Relaxed structures: C2/m Nb2Se(001) on Pbcn V2C(110)

3 cells of Nb2Se(001) on 2 of V2C(110), with [130] along [1-11]; the film is strained by +4.2% and −2.8% in the plane and −0.5% along its normal. The learned potential PET-MAD placed the film on the substrate, for up to three pairs of terminations. DFT then relaxed up to 6 Å on each side of the interface, with the rest of the substrate held and the rest of the film rigid, and the same atoms of each slab alone.

The interface (32 C, 48 Nb, 24 Se and 64 V atoms), relaxed in r2SCAN+rVV10:
168
Lattice="4.997 7.2938 0 -4.997 7.2938 0 0 0 44.8" pbc="T T F"
V 0.383 4.744 7.004
V -2.878 8.378 7.004
V 2.119 8.378 7.004
V 0.383 12.037 7.004
C -1.212 1.781 7.552
C -1.286 5.429 7.555
C 3.711 5.429 7.555
C -1.212 9.075 7.552
V -2.038 3.584 7.835
V -0.453 7.229 7.839
V 4.543 7.229 7.839
V -2.038 10.878 7.835
V 0.412 2.427 8.544
V -2.907 6.074 8.548
V 2.09 6.074 8.548
V 0.412 9.72 8.544
C 1.245 4.255 8.644
C -3.74 7.903 8.648
C 1.257 7.903 8.648
C 1.245 11.549 8.644
V -0.418 5.002 9.495
V -2.077 8.65 9.494
V 2.92 8.65 9.494
V -0.418 12.296 9.495
V 2.118 3.822 10.38
V -4.615 7.469 10.381
V 0.382 7.469 10.381
V 2.118 11.116 10.38
V -0.372 2.754 11.214
V -2.126 6.401 11.214
V 2.871 6.401 11.214
V -0.372 10.048 11.214
C -1.249 4.566 11.265
C -1.249 8.212 11.265
C 3.748 8.212 11.265
C -1.249 11.86 11.265
C 1.249 3.424 12.143
C -3.748 7.07 12.143
C 1.249 7.07 12.143
C 1.249 10.717 12.143
V 0.379 5.233 12.199
V -2.877 8.88 12.199
V 2.12 8.88 12.199
V 0.379 12.527 12.199
V -2.12 4.179 13.027
V -0.379 7.826 13.027
V 4.618 7.826 13.027
V -2.12 11.473 13.027
V 0.378 2.932 13.914
V -2.877 6.579 13.914
V 2.12 6.579 13.914
V 0.378 10.226 13.914
V -0.379 5.524 14.741
V -2.12 9.171 14.741
V 2.877 9.171 14.741
V -0.378 12.818 14.741
C -1.249 3.687 14.798
C -1.249 7.334 14.798
C 3.748 7.334 14.798
C -1.249 10.981 14.798
V 0.371 0.724 15.73
C 1.25 2.551 15.697
V -2.866 4.372 15.739
V 2.106 4.367 15.722
C -3.737 6.215 15.673
C 1.241 6.206 15.686
V 0.371 8.015 15.738
C 1.268 9.846 15.684
V -0.353 10.623 16.514
V -0.387 3.283 16.596
V -2.114 6.965 16.589
V 2.854 6.993 16.569
V 0.394 13.12 17.436
V 0.391 5.726 17.471
V -2.937 9.317 17.485
V 2.112 9.36 17.472
V -2.141 4.696 18.226
V 2.895 4.744 18.211
C -1.285 10.141 18.157
C 3.705 6.576 18.306
V -0.389 8.323 18.293
C -1.266 2.848 18.366
C -1.208 6.453 18.384
V -0.372 1.063 18.574
V 0.326 10.866 19.077
V 0.373 3.531 19.263
C 1.359 5.249 19.271
V -2.821 7.14 19.318
V 2.058 7.188 19.338
C 1.185 9.046 19.297
C 1.311 12.599 19.3
C -3.647 9.04 19.396
V -2.005 10.049 19.94
V -0.354 13.347 19.915
V 2.664 10.134 20.047
V -0.289 5.923 20.1
Nb -0.074 8.589 21.089
Nb -3.892 8.511 21.523
Nb 3.281 8.336 21.742
Se -1.983 6.658 21.788
Se -0.321 3.447 21.858
Se 1.459 6.452 21.924
Se -0.199 13.522 22.231
Se -1.955 10.403 22.301
Se 1.433 10.489 22.261
Nb -0.28 5.575 23.823
Nb 2.99 5.478 23.937
Nb -3.468 5.487 23.952
Nb -1.925 8.097 24.057
Nb 1.403 8.087 24.074
Nb -0.241 0.747 24.197
Nb -1.836 3.059 24.204
Nb 1.299 3.075 24.206
Nb -0.239 10.329 24.237
Nb 1.398 5.587 26.145
Nb -0.253 12.836 26.149
Nb -1.912 5.581 26.152
Nb -3.589 7.884 26.337
Nb -0.258 7.884 26.337
Nb 3.073 7.884 26.337
Nb -0.26 3.175 26.582
Nb -1.926 10.469 26.582
Nb 1.406 10.469 26.582
Se -3.588 5.568 28.161
Se -0.257 5.568 28.161
Se 3.074 5.568 28.161
Se 1.408 2.36 28.529
Se -0.258 9.653 28.529
Se 3.073 9.653 28.529
Nb -1.923 7.609 28.695
Nb 1.408 7.609 28.695
Nb 4.739 7.609 28.695
Nb -3.59 8.759 30.993
Nb -0.258 8.759 30.993
Nb 3.073 8.759 30.993
Se -1.924 6.718 31.155
Se 1.407 6.718 31.155
Se -0.259 14.012 31.155
Se -0.258 3.51 31.526
Se -1.923 10.803 31.526
Se 1.408 10.803 31.526
Nb -3.591 5.908 33.106
Nb -0.26 5.908 33.106
Nb 3.072 5.908 33.106
Nb -0.26 1.199 33.351
Nb -1.926 8.492 33.351
Nb 1.406 8.492 33.351
Nb -1.923 3.504 33.543
Nb 1.408 3.504 33.543
Nb -0.258 10.798 33.543
Nb -1.923 5.976 35.427
Nb 1.408 5.976 35.427
Nb -0.258 13.27 35.427
Nb -3.589 8.367 35.573
Nb -0.257 8.367 35.573
Nb 3.074 8.367 35.573
Nb -0.258 3.6 35.867
Nb -1.924 10.894 35.867
Nb 1.407 10.894 35.867
Se -3.588 5.879 37.518
Se -0.257 5.879 37.518
Se 3.074 5.879 37.518
Nb -0.257 0.673 37.618
Nb -1.923 7.967 37.618
Nb 1.409 7.967 37.618
Se 1.409 2.716 37.85
Se -0.257 10.01 37.85
Se 3.075 10.01 37.85

The strained slab of C2/m Nb2Se(001) alone (48 Nb and 24 Se atoms), relaxed in r2SCAN+rVV10:
72
Lattice="4.997 7.2938 0 -4.997 7.2938 0 0 0 30.24" pbc="T T F"
Se -1.932 6.42 7.087
Se 1.399 6.42 7.087
Se -0.266 13.714 7.087
Se -0.267 3.264 7.447
Nb -3.598 8.452 7.352
Nb -0.266 8.452 7.352
Nb 3.065 8.452 7.352
Se -1.932 10.558 7.447
Se 1.399 10.558 7.447
Nb -3.598 5.537 9.084
Nb -0.266 5.537 9.084
Nb 3.065 5.537 9.084
Nb -0.266 0.782 9.393
Nb -1.932 8.075 9.393
Nb 1.4 8.075 9.393
Nb -1.932 3.146 9.521
Nb 1.4 3.146 9.521
Nb -0.266 10.44 9.521
Nb -1.931 5.622 11.399
Nb 1.4 5.622 11.399
Nb -0.265 12.915 11.399
Nb -3.597 7.929 11.615
Nb -0.265 7.929 11.615
Nb 3.066 7.929 11.615
Nb -0.267 3.22 11.861
Nb -1.933 10.513 11.861
Nb 1.399 10.513 11.861
Se -3.595 5.612 13.44
Se -0.264 5.612 13.44
Se 3.067 5.612 13.44
Se 1.401 2.404 13.808
Se -0.265 9.698 13.808
Se 3.066 9.698 13.808
Nb -1.93 7.653 13.974
Nb 1.401 7.653 13.974
Nb 4.732 7.653 13.974
Nb -3.597 8.804 16.272
Nb -0.266 8.804 16.272
Nb 3.066 8.804 16.272
Se -1.932 6.763 16.434
Se 1.4 6.763 16.434
Se -0.266 14.056 16.434
Se -0.265 3.554 16.805
Se -1.931 10.848 16.805
Se 1.401 10.848 16.805
Nb -3.598 5.952 18.385
Nb -0.267 5.952 18.385
Nb 3.064 5.952 18.385
Nb -0.267 1.243 18.63
Nb -1.933 8.537 18.63
Nb 1.398 8.537 18.63
Nb -1.931 3.549 18.822
Nb 1.401 3.549 18.822
Nb -0.265 10.842 18.822
Nb -1.931 6.02 20.706
Nb 1.401 6.02 20.706
Nb -0.265 13.314 20.706
Nb -3.596 8.412 20.852
Nb -0.265 8.412 20.852
Nb 3.067 8.412 20.852
Nb -0.265 3.644 21.146
Nb -1.931 10.938 21.146
Nb 1.4 10.938 21.146
Se -3.596 5.924 22.797
Se -0.264 5.924 22.797
Se 3.067 5.924 22.797
Nb -0.264 0.717 22.897
Nb -1.93 8.011 22.897
Nb 1.401 8.011 22.897
Se 1.402 2.76 23.129
Se -0.264 10.054 23.129
Se 3.068 10.054 23.129

The interface (32 C, 48 Nb, 24 Se and 64 V atoms), relaxed in r2SCAN+rVV10:
168
Lattice="4.997 7.2938 0 -4.997 7.2938 0 0 0 44.8" pbc="T T F"
C -1.131 1.884 7.058
C -1.367 5.527 7.058
C 3.63 5.527 7.058
C -1.131 9.178 7.058
V -1.995 3.667 7.177
V -0.505 7.314 7.179
V 4.492 7.314 7.179
V -1.995 10.961 7.177
C 1.265 4.245 7.842
C -3.762 7.892 7.841
C 1.235 7.892 7.841
C 1.265 11.539 7.842
V 0.46 2.433 8.01
V -2.957 6.079 8.011
V 2.04 6.079 8.011
V 0.46 9.726 8.01
V -0.385 4.973 8.716
V -2.111 8.62 8.716
V 2.886 8.62 8.716
V -0.385 12.267 8.716
V 2.143 3.816 9.685
V -4.639 7.463 9.685
V 0.358 7.463 9.685
V 2.143 11.109 9.685
V -0.363 2.741 10.493
C -1.233 4.566 10.541
V -2.134 6.388 10.492
V 2.863 6.388 10.492
C -1.264 8.213 10.541
C 3.733 8.213 10.541
V -0.363 10.035 10.493
C -1.233 11.86 10.541
C 1.256 3.413 11.441
C -3.754 7.06 11.441
C 1.243 7.06 11.441
C 1.256 10.707 11.441
V 0.382 5.222 11.476
V -2.879 8.87 11.478
V 2.118 8.87 11.478
V 0.381 12.516 11.476
V -2.12 4.179 12.311
V -0.379 7.826 12.311
V 4.618 7.826 12.311
V -2.12 11.473 12.311
V 0.378 2.932 13.197
V -2.877 6.579 13.197
V 2.12 6.579 13.197
V 0.378 10.226 13.197
V -0.379 5.524 14.025
V -2.12 9.171 14.025
V 2.877 9.171 14.025
V -0.378 12.818 14.025
C -1.249 3.687 14.082
C -1.249 7.334 14.082
C 3.748 7.334 14.082
C -1.249 10.981 14.082
V 0.373 0.729 15.031
C 1.257 2.552 15
V -2.881 4.367 15.005
V 2.117 4.358 15.019
C -3.744 6.215 14.951
C 1.247 6.198 14.957
V 0.381 8.015 15.014
C 1.251 9.848 14.967
V 2.873 6.946 15.835
V -2.129 6.989 15.848
V -0.379 3.315 15.869
V -0.388 10.591 15.851
V 0.345 5.726 16.715
V 2.119 9.343 16.735
V 0.352 13.001 16.689
V -2.961 9.372 16.84
V -2.13 4.673 17.48
C -1.256 2.854 17.636
V 2.825 4.652 17.569
C 3.772 6.445 17.573
C -1.264 6.501 17.6
V -0.412 8.343 17.589
C -1.274 10.138 17.617
V -0.374 1.024 17.657
C 1.232 12.64 18.399
C 1.174 5.347 18.458
V -2.923 7.193 18.522
V 2.157 7.167 18.462
C 1.225 8.958 18.511
V 0.412 10.793 18.498
V 0.338 3.497 18.734
C -3.758 9.009 18.831
V -0.429 13.183 19.347
V -0.411 6.133 19.352
V 2.788 9.806 19.365
V -2.019 9.905 19.438
V -0.423 0.934 20.046
V -2.681 5.021 19.98
V 2.121 5.532 20.169
V 0.459 8.307 20.245
Nb 0.622 11.048 21.527
Nb -0.923 3.855 21.564
Se 2.384 9.028 21.78
Se -1.201 9.067 21.81
Nb 2.136 3.769 21.928
Se 4.022 5.898 21.943
Se 0.469 6.127 21.925
Se 0.671 1.654 22.061
Se -2.71 5.79 22.268
Nb 3.923 8.131 23.826
Nb 0.635 8.232 23.76
Nb -2.669 8.116 23.868
Nb 2.298 10.72 23.997
Nb 0.607 3.399 24.14
Nb 2.269 5.735 24.097
Nb -1.036 10.712 24.058
Nb -0.961 5.709 24.187
Nb 0.558 12.974 24.179
Nb -4.369 8.2 26.097
Nb -1.028 8.217 26.088
Nb 2.289 8.22 26.073
Nb -1.033 3.234 26.277
Nb -2.699 10.528 26.277
Nb 0.633 10.528 26.277
Nb -2.7 5.819 26.523
Nb 0.631 5.819 26.523
Nb 3.962 5.819 26.523
Se -2.697 8.211 28.102
Se 0.634 8.211 28.102
Se 3.965 8.211 28.102
Se -1.033 5.003 28.469
Se 2.299 5.003 28.469
Se 0.633 12.297 28.469
Nb 0.634 2.958 28.636
Nb -1.032 10.252 28.636
Nb 2.299 10.252 28.636
Nb -1.033 4.109 30.933
Nb 2.298 4.109 30.933
Nb 0.633 11.403 30.933
Se 0.632 2.068 31.095
Se -1.033 9.362 31.095
Se 2.298 9.362 31.095
Se -2.698 6.153 31.466
Se 0.633 6.153 31.466
Se 3.965 6.153 31.466
Nb -2.7 8.551 33.046
Nb 0.631 8.551 33.046
Nb 3.963 8.551 33.046
Nb 0.631 3.842 33.291
Nb -1.035 11.136 33.291
Nb 2.297 11.136 33.291
Nb -1.032 6.148 33.483
Nb 2.299 6.148 33.483
Nb 0.633 13.441 33.483
Nb 0.633 1.326 35.367
Nb -1.032 8.62 35.367
Nb 2.299 8.62 35.367
Nb -1.032 3.717 35.513
Nb 2.299 3.717 35.513
Nb 0.634 11.011 35.513
Nb -2.699 6.243 35.807
Nb 0.633 6.243 35.807
Nb 3.964 6.243 35.807
Se -2.697 8.523 37.458
Se 0.634 8.523 37.458
Se 3.965 8.523 37.458
Nb 0.634 3.316 37.558
Nb -1.032 10.61 37.558
Nb 2.3 10.61 37.558
Se -1.031 5.36 37.79
Se 2.3 5.36 37.79
Se 0.634 12.653 37.79

The interface (32 C, 48 Nb, 24 Se and 64 V atoms), relaxed in r2SCAN+rVV10:
168
Lattice="4.997 7.2938 0 -4.997 7.2938 0 0 0 44.8" pbc="T T F"
V 0.065 2.367 6.906
V -2.564 6.012 6.905
V 2.433 6.012 6.905
V 0.065 9.661 6.906
V 0.433 4.63 7.616
V -2.929 8.277 7.616
V 2.068 8.277 7.616
V 0.433 11.924 7.616
V -2.159 3.602 8.281
C -1.241 5.414 8.269
V -0.332 7.248 8.281
V 4.665 7.248 8.281
C -1.255 9.059 8.27
C 3.742 9.059 8.27
V -2.159 10.896 8.281
C -1.241 12.708 8.269
V 0.37 2.442 9.306
C 1.244 4.274 9.346
V -2.867 6.09 9.306
V 2.13 6.09 9.306
C -3.738 7.923 9.348
C 1.259 7.923 9.348
V 0.37 9.736 9.306
C 1.244 11.568 9.346
V -0.418 5.049 10.14
V -2.077 8.699 10.142
V 2.92 8.699 10.142
V -0.418 12.342 10.14
V 2.137 3.804 11.058
V -4.634 7.451 11.057
V 0.363 7.451 11.057
V 2.137 11.098 11.058
V -0.377 2.755 11.901
C -1.244 4.571 11.925
V -2.121 6.402 11.901
V 2.876 6.402 11.901
C -1.254 8.216 11.926
C 3.744 8.216 11.926
V -0.377 10.049 11.901
C -1.244 11.864 11.925
C 1.249 3.424 12.809
C -3.748 7.07 12.809
C 1.249 7.07 12.809
C 1.249 10.717 12.809
V 0.379 5.233 12.866
V -2.877 8.88 12.866
V 2.12 8.88 12.866
V 0.379 12.527 12.866
V -2.12 4.179 13.694
V -0.379 7.826 13.694
V 4.618 7.826 13.694
V -2.12 11.473 13.694
V 0.378 2.932 14.58
V -2.877 6.579 14.58
V 2.12 6.579 14.58
V 0.378 10.226 14.58
V -0.382 5.535 15.412
V -2.125 9.161 15.402
V 2.876 9.177 15.416
C -1.253 10.975 15.448
V -0.376 12.82 15.411
C -1.251 3.692 15.462
C -1.257 7.331 15.48
C 3.738 7.332 15.468
C 1.255 2.553 16.344
V 0.368 0.717 16.394
V -2.869 4.375 16.423
V 2.123 4.376 16.384
C -3.751 6.204 16.37
C 1.231 6.208 16.366
V 0.362 8.015 16.417
C 1.246 9.854 16.351
V -0.346 3.351 17.211
V 2.842 6.964 17.232
V -0.376 10.63 17.188
V -2.123 6.935 17.276
V -2.885 9.36 18.144
V 2.147 9.424 18.144
V 0.39 5.719 18.196
V 0.324 13.071 18.161
V -0.444 0.988 18.846
V 2.872 4.644 18.839
V -0.47 8.339 18.872
C -1.217 2.796 18.98
V -2.059 4.632 18.99
C -1.308 10.115 18.981
C -1.213 6.457 19.133
C 3.708 6.467 19.166
V 1.991 7.237 19.731
C 1.121 9.017 19.718
V 0.329 10.831 19.747
V 0.421 3.399 19.847
C -3.857 8.832 19.774
C 1.238 12.613 19.832
C 1.336 5.241 19.944
V -2.937 7.147 19.87
Nb -0.359 5.753 21.12
Nb 2.949 5.302 21.512
Se -1.704 3.427 21.944
Nb -3.536 5.249 21.927
Se -0.262 10.57 22.091
Se 1.441 3.258 22.191
Se 4.694 7.217 22.345
Se -2.034 7.494 22.279
Se 1.444 7.466 22.277
Nb -0.262 2.491 24.005
Nb -1.911 9.781 23.993
Nb 1.465 9.8 23.956
Nb -1.831 5.033 24.143
Nb 1.391 5.098 24.097
Nb -0.283 12.323 24.206
Nb 3.05 7.333 24.345
Nb -0.261 7.356 24.278
Nb -3.605 7.307 24.383
Nb 1.423 2.574 26.226
Nb -0.225 9.852 26.223
Nb 3.093 9.864 26.227
Nb -0.239 4.868 26.413
Nb 3.092 4.868 26.413
Nb 1.427 12.162 26.413
Nb -1.907 7.453 26.659
Nb 1.425 7.453 26.659
Nb 4.756 7.453 26.659
Se -0.238 2.552 28.238
Se -1.903 9.845 28.238
Se 1.428 9.845 28.238
Se -3.57 6.637 28.605
Se -0.239 6.637 28.605
Se 3.092 6.637 28.605
Nb -1.904 4.593 28.772
Nb 1.427 4.593 28.772
Nb -0.238 11.886 28.772
Nb -3.571 5.743 31.069
Nb -0.239 5.743 31.069
Nb 3.092 5.743 31.069
Se -1.905 3.702 31.231
Se 1.426 3.702 31.231
Se -0.24 10.996 31.231
Se -0.239 0.493 31.602
Se -1.904 7.787 31.602
Se 1.427 7.787 31.602
Nb -0.241 2.892 33.182
Nb -1.906 10.185 33.182
Nb 1.425 10.185 33.182
Nb -1.907 5.476 33.428
Nb 1.425 5.476 33.428
Nb -0.241 12.77 33.428
Nb -3.57 7.782 33.619
Nb -0.239 7.782 33.619
Nb 3.093 7.782 33.619
Nb -1.904 2.96 35.503
Nb 1.427 2.96 35.503
Nb -0.239 10.254 35.503
Nb -3.57 5.351 35.649
Nb -0.238 5.351 35.649
Nb 3.093 5.351 35.649
Nb -0.239 0.584 35.943
Nb -1.905 7.878 35.943
Nb 1.426 7.878 35.943
Se -0.238 2.863 37.594
Se -1.904 10.157 37.594
Se 1.428 10.157 37.594
Nb -1.904 4.951 37.694
Nb 1.428 4.951 37.694
Nb -0.238 12.244 37.694
Se -3.569 6.994 37.926
Se -0.237 6.994 37.926
Se 3.094 6.994 37.926
